Relaxed structures from a DFT study of a Si dangling bond (backed by three O) near the interface of SiO2 on Si0.5Ge0.5(001) strained to Si

They can include metastable forms and reference structures, such as a clean host or a free molecule. Learned potentials proposed many of the starting structures, and made any amorphous part.

A periodic cell (Ge88H11O138Si178, charge +1), relaxed in HSE06:
415
Lattice="10.8886 10.8886 0 -10.8886 10.8886 0 0.5626 0.159 30.5215" pbc="T T T"
O -8.021 8.153 0.15
O 2.849 8.177 0.121
O -2.508 2.677 0.264
O -2.511 13.547 0.266
Si 1.695 7.085 0.581
Si -6.949 9.309 0.641
Si 3.94 9.319 0.637
Si -6.483 15.036 0.633
Si 4.41 15.04 0.633
Si 1.703 17.961 0.6
Si -9.562 12.1 0.706
Si 1.346 12.129 0.732
Si -3.389 7.33 0.789
Si -1.752 9.089 0.782
Si -3.605 12.421 0.773
Si 7.297 12.429 0.775
Si -3.378 18.227 0.778
Si -1.74 19.99 0.75
Si -1.445 3.786 0.868
Si -1.449 14.667 0.853
Si 2.811 5.401 1.865
Ge 5.623 8.217 1.945
Si 2.819 16.285 1.881
Si -2.581 5.486 2.033
Ge -5.27 8.216 1.958
Ge 0.136 8.211 1.977
Si -8.078 10.86 2.017
Si 2.819 10.864 2.026
Si -2.577 16.376 2.02
Ge 0.137 19.106 1.968
Si -2.606 10.819 2.134
Si 8.295 10.817 2.123
Ge -5.179 13.668 2.051
Ge 5.717 13.673 2.05
Ge 0.121 2.62 2.167
Ge 0.109 13.517 2.18
Ge -6.68 6.76 3.327
Ge 4.204 6.768 3.314
Si 1.542 4.076 3.383
Si -9.399 9.536 3.434
Si 1.493 9.537 3.436
Ge -6.678 12.268 3.37
Ge 4.221 12.275 3.375
Si 1.546 14.963 3.392
Ge -1.172 17.675 3.441
Si -3.88 4.144 3.484
Ge -1.176 6.783 3.453
Si -4.007 9.543 3.489
Si 6.884 9.549 3.478
Si -3.878 15.034 3.473
Ge -1.262 12.154 3.571
Ge 9.632 12.155 3.565
Si -8.016 8.169 4.758
Si -2.585 8.19 4.809
Si 2.874 8.169 4.759
Si 2.885 13.649 4.803
Si -8.004 13.651 4.797
Ge -5.332 16.318 4.831
Ge 0.183 16.275 4.85
Ge 5.559 16.318 4.844
Si -2.585 19.078 4.799
Si -2.569 2.757 4.862
Ge 0.186 5.382 4.852
Ge 0.15 10.8 4.931
Ge -5.352 10.893 4.872
Ge 5.542 10.891 4.872
Si -2.575 13.649 4.863
Ge 0.152 21.69 4.929
Ge -3.912 6.814 6.235
Ge 1.573 6.8 6.225
Si -6.732 9.51 6.218
Si 4.159 9.511 6.217
Ge -9.338 12.261 6.231
Ge 1.551 12.258 6.233
Si -6.696 14.974 6.235
Si 4.192 14.972 6.242
Ge -3.914 17.704 6.226
Ge 1.572 17.689 6.224
Si -1.221 4.063 6.254
Si -1.277 9.486 6.277
Ge -3.925 12.272 6.256
Ge 6.968 12.27 6.256
Si -1.222 14.954 6.252
Si -1.277 20.374 6.271
Si -2.576 5.401 7.626
Ge -5.317 8.21 7.634
Ge 0.146 8.161 7.639
Ge 5.573 8.208 7.632
Si -8.04 10.848 7.635
Si 2.849 10.846 7.636
Si -2.579 16.291 7.622
Ge 0.144 19.051 7.636
Ge 0.155 2.736 7.665
Si 2.878 5.416 7.656
Si -2.593 10.861 7.655
Si 8.297 10.859 7.655
Ge 0.153 13.625 7.663
Ge -5.308 13.659 7.653
Ge 5.583 13.656 7.654
Si 2.876 16.305 7.657
Ge -1.238 6.766 9.038
Si 1.513 9.517 9.039
Ge -6.706 12.249 9.02
Ge 4.184 12.247 9.02
Ge -1.24 17.655 9.035
Si 1.512 20.407 9.037
Si 1.549 4.072 9.051
Ge 4.206 6.811 9.069
Si -3.939 9.541 9.051
Si 6.95 9.539 9.05
Ge -1.255 12.24 9.074
Ge 9.634 12.238 9.074
Si -3.901 14.976 9.05
Si 1.547 14.959 9.051
Si 6.989 14.975 9.052
Ge 4.205 17.7 9.069
Si -2.593 8.166 10.4
Si 8.295 8.165 10.399
Ge -5.328 10.893 10.448
Ge 5.56 10.89 10.447
Si 2.883 13.629 10.45
Ge 0.154 5.382 10.453
Si 2.847 8.207 10.459
Ge 0.144 10.837 10.468
Si -8.005 13.63 10.451
Si -2.591 13.644 10.478
Si 8.299 13.642 10.479
Ge -5.274 16.304 10.467
Ge 0.152 16.27 10.451
Ge 5.615 16.304 10.466
Si 2.846 19.097 10.458
Ge 0.144 21.725 10.47
Si -1.289 9.483 11.809
Si 9.599 9.482 11.809
Si -6.724 9.579 11.848
Si 4.164 9.577 11.848
Si -1.227 4.071 11.875
Si 4.225 4.073 11.857
Ge -3.88 6.808 11.872
Ge 1.543 6.773 11.857
Ge -9.325 12.235 11.853
Ge 1.564 12.234 11.852
Ge -3.974 12.289 11.885
Ge 6.915 12.288 11.883
Si -1.229 14.96 11.875
Si 4.224 14.961 11.855
Ge -3.88 17.696 11.873
Ge 1.541 17.662 11.854
Ge 0.066 8.12 13.211
Ge -5.314 8.244 13.189
Ge 5.574 8.242 13.19
Si -2.658 10.801 13.175
Si 8.229 10.8 13.174
Ge 0.175 13.61 13.249
Ge 0.066 19.006 13.21
Ge 0.176 2.723 13.25
Si -2.542 5.413 13.287
Si 2.92 5.404 13.258
Si -8.02 10.886 13.325
Si 2.869 10.885 13.325
Si -2.543 16.301 13.289
Si 2.92 16.293 13.255
Ge -5.338 13.683 13.375
Ge 5.551 13.683 13.372
Ge -1.277 12.137 14.503
Ge 9.61 12.136 14.5
Si 1.593 4.061 14.639
Ge 4.263 6.852 14.626
Si 1.463 9.445 14.554
Si 1.593 14.949 14.636
Ge 4.262 17.742 14.622
Si 1.462 20.334 14.55
Si -3.978 9.535 14.655
Si 6.91 9.534 14.654
Si -3.87 15.033 14.734
Si 7.018 15.033 14.73
Ge -1.249 6.782 14.76
Ge -6.724 12.284 14.83
Ge 4.166 12.283 14.827
Ge -1.249 17.668 14.76
Si 0.053 10.722 15.862
Si 0.052 21.611 15.857
Si 2.802 8.171 15.973
Si -2.516 13.544 15.955
Si 8.372 13.546 15.951
Si 2.8 19.058 15.969
Ge 0.25 5.38 16.069
Ge -5.068 5.716 16.11
Ge 5.819 5.713 16.115
Si -2.637 8.237 16.077
Si 8.251 8.236 16.073
Ge 0.25 16.264 16.069
Si 3.009 2.992 16.222
Ge -5.267 10.877 16.17
Ge 5.623 10.879 16.169
Si 3.012 13.883 16.216
O 1.082 0.884 16.575
O 1.084 11.765 16.587
Si -0.811 3.612 17.221
Si -0.808 14.496 17.226
Si 4.232 15.492 17.344
Si 4.23 4.601 17.352
Si 1.83 6.574 17.383
Si -6.907 9.6 17.359
Si 3.986 9.602 17.362
Si -1.456 9.752 17.356
Si 9.433 9.752 17.352
Si -3.572 12.053 17.409
Si 7.318 12.054 17.406
Si 1.83 17.461 17.38
Si 0.796 2.006 17.706
O 2.287 2.656 17.711
Si 0.804 12.894 17.713
O 2.293 13.546 17.706
Ge -3.949 7.181 17.775
Ge 6.943 7.18 17.774
O 3.071 5.637 17.903
O -2.469 10.936 17.901
O 8.419 10.934 17.896
O 3.073 16.526 17.897
H -7.816 10.56 18.043
H 3.077 10.561 18.046
H -1.241 4.017 18.571
O -5.871 14.86 18.63
H -1.238 14.902 18.575
O 5.023 14.86 18.619
O 1.107 7.201 18.701
O -0.893 8.955 18.678
O -4.078 12.902 18.708
O 6.815 12.903 18.706
O 1.104 18.086 18.694
O -0.896 19.836 18.668
Si -5.555 8.551 18.896
Si 5.343 8.555 18.896
O 0.311 1.221 19.035
O 0.338 12.117 19.055
O -3.338 4.477 19.421
Si -0.248 7.67 19.429
Si -4.562 14.292 19.375
Si 6.328 14.293 19.37
O -3.339 15.363 19.419
Si -0.249 18.555 19.426
O -1.288 6.419 19.48
O -1.288 17.3 19.471
Si -2.869 6.026 19.648
Si -2.868 16.912 19.645
O -4.958 9.846 19.735
O 5.939 9.847 19.74
O -6.127 7.532 20.055
O 4.772 7.534 20.059
Si 0.037 1.246 20.619
Si 0.049 12.145 20.634
O 0.175 8.156 20.919
O -5.031 13.993 20.878
O 5.852 13.996 20.87
O 0.167 19.038 20.912
O -1.538 12.072 21
O 9.343 12.086 21.006
O 0.683 2.613 21.155
O -3.137 6.326 21.237
Si -5.239 10.405 21.23
Si 5.65 10.418 21.229
O -10.182 10.788 21.233
O 0.674 13.51 21.19
O -3.14 17.213 21.233
O 0.722 10.798 21.259
O -6.223 11.678 21.305
O 4.653 11.682 21.291
O -7.616 13.854 21.53
O 3.265 13.867 21.516
Si -6.312 7.677 21.659
Si 4.594 7.684 21.661
Si -6.155 13.233 21.74
Si 4.722 13.239 21.729
O -3.831 10.881 21.836
O 7.048 10.907 21.845
O 1.619 4.966 21.891
Si 0.058 9.456 21.863
O 1.6 15.866 21.92
Si 0.051 20.335 21.863
O 3.069 7.278 22.024
O 3.055 18.167 22.019
Si 1.792 3.342 22.055
O -5.942 9.204 22.067
O 4.946 9.214 22.07
O -1.514 9.721 22.142
O 9.359 9.717 22.113
Si -2.283 11.146 22.109
Si 8.605 11.146 22.11
Si 1.794 14.249 22.073
O -5.345 6.692 22.491
O 5.554 6.702 22.504
Si -3.855 6.114 22.673
Si -3.84 17.01 22.678
Si 2.359 6.063 22.806
Si 2.333 16.978 22.836
O -3.889 4.562 23.145
O -3.884 15.456 23.152
O 0.787 9.159 23.282
O -5.659 13.43 23.272
O 5.221 13.423 23.26
O 0.781 20.063 23.267
O -2.15 11.851 23.548
O 1.506 2.834 23.557
O 3.486 5.25 23.627
O 8.751 11.832 23.558
O 1.543 13.72 23.577
O 3.472 16.153 23.635
O 1.348 6.672 23.919
O -3.132 6.962 23.858
O 1.331 17.599 23.933
O -3.116 17.852 23.859
Si -4.663 14.397 24.103
Si 6.213 14.392 24.094
H 1.967 3.223 24.303
H 1.987 14.147 24.314
Si 0.645 8.024 24.392
Si 0.685 18.982 24.454
O -0.845 7.743 24.828
O -0.842 18.688 24.821
O 7.219 13.453 24.937
Si -2.786 12.103 24.998
Si 8.107 12.106 24.999
O -3.664 13.459 24.955
Si 3.933 5.105 25.155
Si -2.31 7.213 25.218
O 5.345 15.243 25.162
O -5.535 15.255 25.173
Si 3.934 16.011 25.161
Si -2.275 18.12 25.21
O -3.682 10.813 25.439
O 7.199 10.818 25.444
O 2.752 4.227 25.831
O 4.041 6.577 25.835
O 1.401 8.591 25.757
O 2.76 15.102 25.825
O 4.069 17.458 25.846
O 1.423 19.548 25.753
O -2.152 5.816 26.03
O -1.54 12.33 26.006
O 9.333 12.347 26.023
O -2.132 16.72 26.026
O -2.925 8.373 26.168
O 7.924 8.356 26.166
O -5.437 8.832 26.216
O 5.424 8.861 26.242
Si -4.001 9.563 26.427
Si 6.899 9.574 26.434
H -8.028 10.631 26.407
O 0.789 2.678 26.673
O 0.811 13.537 26.669
Si 4.63 7.624 26.901
Si -6.326 7.664 26.927
Si -8.716 9.451 26.941
Si -0.708 2.23 27.149
Si 2.061 3.554 27.129
Si -0.698 13.126 27.117
Si 2.074 14.441 27.124
Si 1.906 8.953 27.176
O -1.484 3.619 27.5
Si -1.885 5.191 27.5
O -1.474 14.505 27.466
Si -1.863 16.085 27.489
O -7.618 8.405 27.559
O 3.292 8.369 27.591
O -7.719 13.514 27.83
O 3.179 13.501 27.829
O -3.959 10.173 27.931
O 6.925 10.172 27.94
O -5.538 15.034 27.924
O 5.349 15.052 27.924
O -5.445 6.844 28.023
O 5.464 6.816 28.01
O 1.096 20.829 28.049
O 1.65 4.757 28.118
O 1.097 9.938 28.055
O 1.65 15.622 28.12
O -0.648 6.046 28.159
O -0.647 16.921 28.18
O -3.24 5.376 28.349
O -0.518 12.051 28.338
O -5.476 12.343 28.282
O 5.422 12.352 28.268
O -3.227 16.238 28.338
O 10.369 12.063 28.365
Si -6.28 13.717 28.531
Si 4.62 13.729 28.525
Si -4.805 16.315 28.608
Si 6.06 16.352 28.606
Si -4.705 11.115 29.016
Si 6.185 11.129 29.018
Si 0.606 5.537 29.066
Si 0.107 10.796 29.122
Si 11.033 10.751 29.072
Si 0.614 16.411 29.071
O 1.444 6.771 29.717
O -0.946 9.733 29.707
O 9.922 9.74 29.691
O -5.764 10.212 29.84
O 5.108 10.224 29.825
O 1.447 17.59 29.791
H -3.1 7.258 29.876
H -3.109 18.141 29.871
O -3.608 11.792 29.98
O 7.271 11.803 29.99
O 4.443 14.048 30.1
O -6.462 14.051 30.101
O 0.01 15.37 30.131
H 2.488 2.252 30.23
O 0.019 4.538 30.163
O -5.098 16.27 30.201
O 5.786 16.28 30.206
H 2.509 13.177 30.264
O -9.923 11.209 30.378
O 1.014 11.234 30.352

A periodic cell (Ge88H11O138Si178, net moment 1 μB), relaxed in HSE06:
415
Lattice="10.8886 10.8886 0 -10.8886 10.8886 0 0.5626 0.159 30.5215" pbc="T T T"
O 2.858 8.146 0.166
O -8.024 8.151 0.153
O -2.514 2.659 0.276
O -2.515 13.553 0.27
Si 1.703 7.062 0.634
Si -6.948 9.306 0.639
Si 3.936 9.306 0.644
Si -6.482 15.042 0.63
Si 4.4 15.037 0.634
Si 1.698 17.96 0.598
Si -1.734 9.097 0.742
Si -9.562 12.095 0.712
Si 1.328 12.101 0.708
Si -3.374 7.332 0.774
Si -3.602 12.419 0.768
Si 7.284 12.415 0.775
Si -3.381 18.222 0.782
Si -1.745 19.987 0.755
Si -1.436 3.763 0.856
Si -1.442 14.663 0.851
Si 2.826 5.389 1.9
Ge -5.259 8.211 1.947
Si 2.816 16.286 1.884
Si -2.567 5.481 2.014
Ge 0.134 8.22 1.983
Ge 5.624 8.212 1.954
Si -8.076 10.855 2.02
Si 2.81 10.859 2.021
Ge -5.175 13.669 2.045
Ge 5.711 13.669 2.048
Si -2.573 16.372 2.019
Ge 0.135 19.105 1.97
Si -2.595 10.81 2.117
Si 8.288 10.811 2.13
Ge 0.123 2.612 2.178
Ge 0.119 13.508 2.169
Ge -6.676 6.762 3.321
Ge 4.216 6.762 3.333
Si 1.545 4.065 3.397
Ge -1.175 6.782 3.446
Si -9.398 9.532 3.436
Si 1.492 9.538 3.441
Ge -6.674 12.269 3.367
Ge 4.214 12.269 3.369
Si 1.544 14.959 3.39
Ge -1.173 17.672 3.443
Si -3.873 4.142 3.47
Si -4 9.542 3.477
Si 6.884 9.542 3.486
Si -3.875 15.03 3.473
Ge -1.258 12.15 3.561
Ge 9.63 12.147 3.569
Si -8.012 8.166 4.757
Si -2.585 8.186 4.804
Si 2.876 8.168 4.762
Si -8.001 13.642 4.805
Si 2.885 13.646 4.801
Ge -5.322 16.312 4.841
Ge 0.183 16.271 4.849
Ge 5.565 16.314 4.834
Si -2.584 19.073 4.805
Si -2.57 2.757 4.859
Ge 0.184 5.382 4.851
Ge 0.15 10.802 4.932
Ge -5.347 10.889 4.864
Ge 5.538 10.89 4.87
Si -2.57 13.643 4.858
Ge 0.152 21.684 4.932
Ge -3.912 6.812 6.231
Ge 1.573 6.797 6.225
Si -6.728 9.51 6.215
Si 4.159 9.51 6.22
Ge -9.337 12.254 6.235
Ge 1.551 12.258 6.234
Si -6.692 14.969 6.24
Si 4.196 14.971 6.236
Ge -3.909 17.7 6.234
Ge 1.574 17.685 6.222
Si -1.222 4.062 6.253
Si -1.277 9.483 6.273
Ge -3.922 12.268 6.252
Ge 6.966 12.269 6.253
Si -1.222 14.95 6.251
Si -1.276 20.37 6.275
Si -2.577 5.399 7.625
Ge -5.315 8.208 7.632
Ge 0.146 8.159 7.637
Ge 5.574 8.207 7.633
Si -8.037 10.843 7.636
Si 2.849 10.846 7.637
Si -2.575 16.286 7.626
Ge 0.147 19.046 7.637
Ge 0.155 2.735 7.664
Si 2.879 5.413 7.656
Si -2.593 10.858 7.653
Si 8.296 10.858 7.653
Ge 0.155 13.625 7.664
Ge -5.304 13.653 7.653
Ge 5.583 13.656 7.652
Si 2.88 16.302 7.655
Ge -1.238 6.765 9.037
Si 1.513 9.515 9.039
Ge -6.704 12.245 9.02
Ge 4.184 12.247 9.02
Ge -1.236 17.652 9.037
Si 1.514 20.403 9.038
Si 1.549 4.069 9.051
Ge 4.206 6.81 9.069
Si -3.939 9.538 9.05
Si 6.951 9.539 9.051
Ge -1.255 12.238 9.073
Ge 9.634 12.238 9.072
Si -3.899 14.972 9.052
Si 1.549 14.959 9.051
Si 6.989 14.973 9.051
Ge 4.206 17.699 9.068
Si -2.592 8.165 10.4
Si 8.297 8.165 10.399
Ge -5.328 10.89 10.448
Ge 5.561 10.891 10.448
Ge 0.154 5.381 10.453
Si 2.848 8.206 10.459
Ge 0.144 10.836 10.469
Si -8.004 13.628 10.45
Si -2.589 13.641 10.479
Si 2.885 13.629 10.451
Si 8.299 13.642 10.478
Ge -5.273 16.302 10.466
Ge 0.155 16.269 10.454
Ge 5.616 16.303 10.465
Si 2.847 19.094 10.459
Ge 0.145 21.724 10.467
Si -1.29 9.482 11.81
Si 9.6 9.482 11.809
Si -6.724 9.576 11.848
Si 4.165 9.577 11.848
Si -1.228 4.07 11.875
Si 4.224 4.071 11.856
Ge -3.88 6.807 11.872
Ge 1.543 6.773 11.857
Ge -9.324 12.233 11.852
Ge 1.564 12.234 11.852
Ge -3.974 12.287 11.886
Ge 6.916 12.287 11.885
Si -1.227 14.959 11.875
Si 4.225 14.961 11.855
Ge -3.879 17.695 11.871
Ge 1.543 17.662 11.857
Ge 0.176 2.721 13.249
Ge 0.067 8.119 13.212
Ge -5.315 8.242 13.19
Ge 5.575 8.242 13.189
Si -2.66 10.799 13.176
Si 8.231 10.799 13.175
Ge 0.176 13.61 13.249
Ge 0.068 19.009 13.211
Si -2.542 5.412 13.288
Si 2.921 5.404 13.258
Si -8.02 10.885 13.326
Si 2.869 10.886 13.325
Si -2.542 16.301 13.288
Si 2.922 16.293 13.257
Ge -5.338 13.682 13.375
Ge 5.552 13.684 13.374
Ge -1.278 12.137 14.501
Ge 9.612 12.136 14.502
Si 1.593 4.06 14.638
Ge 4.264 6.853 14.624
Si 1.463 9.446 14.553
Si 1.593 14.95 14.636
Ge 4.264 17.741 14.627
Si 1.464 20.334 14.555
Si -3.981 9.535 14.655
Si 6.911 9.534 14.655
Si -3.872 15.035 14.732
Si 7.019 15.034 14.734
Ge -1.25 6.781 14.761
Ge -6.724 12.282 14.831
Ge 4.166 12.284 14.828
Ge -1.25 17.671 14.759
Si 0.053 10.724 15.859
Si 0.054 21.611 15.862
Si 2.802 8.171 15.971
Si -2.518 13.546 15.952
Si 8.373 13.545 15.953
Si 2.803 19.059 15.974
Ge 0.25 5.377 16.069
Ge -5.066 5.717 16.117
Ge 5.822 5.718 16.115
Si -2.641 8.236 16.074
Si 8.251 8.236 16.076
Ge 0.251 16.269 16.065
Si 3.008 2.993 16.22
Ge -5.268 10.876 16.174
Ge 5.622 10.878 16.169
Si 3.01 13.883 16.218
O 1.083 0.879 16.586
O 1.081 11.771 16.583
Si -0.809 3.609 17.224
Si -0.811 14.503 17.218
Si 4.232 4.602 17.348
Si -1.458 9.753 17.348
Si 4.232 15.491 17.349
Si 1.83 6.573 17.381
Si -6.903 9.596 17.369
Si 3.985 9.601 17.361
Si 9.433 9.751 17.354
Si -3.572 12.055 17.408
Si 7.318 12.054 17.407
Si 1.83 17.462 17.382
Si 0.799 2.005 17.717
O 2.289 2.659 17.71
Si 0.796 12.9 17.709
O 2.288 13.549 17.706
Ge -3.945 7.183 17.782
Ge 6.944 7.183 17.781
O 3.071 5.636 17.897
O -2.47 10.936 17.894
O 8.419 10.935 17.896
O 3.072 16.525 17.899
H -7.815 10.558 18.045
H 3.073 10.563 18.038
H -1.243 4.015 18.572
O -5.866 14.859 18.621
H -1.241 14.911 18.566
O 5.021 14.859 18.623
O 1.104 7.2 18.693
O -0.896 8.947 18.66
O -4.074 12.905 18.706
O 6.814 12.905 18.704
O 1.103 18.087 18.695
O -0.894 19.837 18.669
Si -5.545 8.556 18.91
Si 5.341 8.559 18.9
O 0.32 1.227 19.05
O 0.31 12.13 19.042
O -3.338 4.477 19.415
Si -0.25 7.669 19.424
Si -4.56 14.295 19.374
Si 6.328 14.293 19.374
O -3.337 15.366 19.414
Si -0.248 18.558 19.431
O -1.287 6.414 19.469
O -1.288 17.306 19.476
Si -2.866 6.024 19.655
O -4.952 9.859 19.735
O 5.934 9.857 19.735
Si -2.867 16.913 19.657
O -6.097 7.535 20.077
O 4.774 7.536 20.056
Si 0.046 1.255 20.636
Si 0.042 12.16 20.629
O 0.164 8.163 20.904
O -5.033 14.001 20.873
O 5.858 13.996 20.874
O 0.176 19.047 20.912
O -1.542 12.114 21.013
O 9.35 12.091 21.017
O 0.687 2.623 21.168
O -3.131 6.32 21.241
Si -5.24 10.431 21.226
Si 5.652 10.418 21.232
O -10.174 10.794 21.247
O 0.704 10.804 21.229
O 0.692 13.524 21.161
O -3.135 17.205 21.243
O -6.241 11.693 21.28
O 4.66 11.685 21.297
O 3.27 2.993 21.516
O 3.275 13.871 21.524
Si -6.284 7.693 21.682
Si 4.587 7.682 21.661
Si -6.166 13.245 21.732
Si 4.731 13.24 21.739
O -3.841 10.934 21.827
O 7.055 10.905 21.835
O 1.602 4.985 21.908
Si 0.043 9.463 21.854
O 1.623 15.88 21.905
Si 0.056 20.34 21.872
O 3.062 7.282 22.008
O 3.083 18.174 22.032
Si 1.794 3.367 22.066
O -5.933 9.23 22.07
O 4.954 9.21 22.064
O -1.538 9.735 22.095
O 9.364 9.72 22.114
Si 8.608 11.148 22.117
Si -2.287 11.168 22.108
Si 1.8 14.26 22.065
O -5.308 6.731 22.527
O 5.549 6.694 22.491
Si -3.822 6.128 22.697
Si -3.849 17.003 22.688
Si 2.338 6.094 22.826
Si 2.353 16.98 22.838
O -3.884 4.573 23.158
O -3.893 15.448 23.152
O 0.769 9.186 23.256
O -5.668 13.423 23.262
O 5.236 13.429 23.266
O 0.783 20.057 23.274
O 1.53 2.839 23.565
O 3.471 5.267 23.629
O -2.146 11.841 23.56
O 8.747 11.829 23.565
O 1.52 13.738 23.562
O 3.487 16.147 23.634
O 1.334 6.722 23.916
O -3.063 6.961 23.862
O 1.348 17.597 23.932
O -3.134 17.847 23.869
Si -4.679 14.39 24.104
Si 6.223 14.397 24.107
H 1.97 3.252 24.311
H 1.969 14.134 24.313
Si 0.704 8.11 24.445
Si 0.679 18.968 24.456
O -0.847 18.656 24.798
O -0.804 7.805 24.873
O -3.679 13.447 24.947
O 7.229 13.456 24.944
Si -2.792 12.097 25.007
Si 8.101 12.097 25.011
Si 3.922 5.121 25.16
Si -2.251 7.235 25.233
O -5.554 15.244 25.166
O 5.349 15.243 25.174
Si 3.933 16.003 25.167
Si -2.286 18.117 25.219
O -3.694 10.807 25.437
O 7.189 10.816 25.446
O 1.51 8.729 25.695
O 2.745 4.213 25.817
O 4.047 6.571 25.843
O 2.758 15.092 25.822
O 4.058 17.453 25.847
O 1.399 19.535 25.765
O -2.111 5.833 26.045
O -1.563 12.335 26.027
O 9.332 12.332 26.029
O -2.142 16.719 26.036
O -2.936 8.368 26.175
O 7.944 8.373 26.164
O -5.447 8.828 26.22
O 5.428 8.843 26.233
Si -4.006 9.557 26.427
Si 6.875 9.562 26.432
H -8.043 10.621 26.398
O 0.78 2.674 26.677
O 0.783 13.561 26.662
Si -6.336 7.662 26.928
Si 4.552 7.663 26.926
Si -8.73 9.445 26.942
Si 2.05 3.564 27.121
Si -0.71 13.119 27.142
Si 2.056 14.439 27.12
Si -0.715 2.229 27.152
Si 1.672 8.621 27.313
O -1.502 3.611 27.496
Si -1.893 5.189 27.514
O -1.493 14.504 27.486
Si -1.884 16.081 27.501
O -7.63 8.402 27.559
O 3.265 8.374 27.602
O -7.735 13.525 27.841
O 3.151 13.504 27.842
O -3.976 10.177 27.93
O 6.916 10.174 27.937
O -5.551 15.045 27.928
O 5.312 15.048 27.931
O -5.469 6.841 28.033
O 5.448 6.835 28.006
O 1.133 9.998 28.013
O 1.633 4.774 28.095
O 1.642 15.64 28.104
O 1.09 20.828 28.055
O -0.695 6.023 28.245
O -0.666 16.922 28.194
O -3.272 5.359 28.328
O -5.492 12.351 28.284
O 5.406 12.352 28.29
O -3.247 16.247 28.346
O -0.522 12.067 28.369
O 10.363 12.063 28.373
Si -6.292 13.73 28.531
Si 4.591 13.721 28.534
Si -4.831 16.345 28.598
Si 6.037 16.344 28.603
Si -4.718 11.123 29.012
Si 6.171 11.119 29.017
Si 0.602 5.519 29.083
Si 0.154 10.761 29.063
Si 11.027 10.753 29.076
Si 0.607 16.413 29.065
O -0.939 9.725 29.682
O 9.92 9.74 29.7
O 1.435 6.686 29.833
O -5.775 10.218 29.84
O 5.115 10.212 29.846
O 1.439 17.592 29.791
H -3.108 7.244 29.869
H -3.112 18.138 29.876
O -3.624 11.798 29.982
O 7.264 11.791 29.992
O 0.044 4.447 30.141
O 4.419 14.047 30.112
O -6.468 14.055 30.108
O 0.022 15.369 30.135
H 2.492 2.249 30.24
O 5.776 5.393 30.201
H 2.492 13.146 30.24
O 5.776 16.274 30.207
O -9.925 11.207 30.384
O 0.97 11.21 30.377
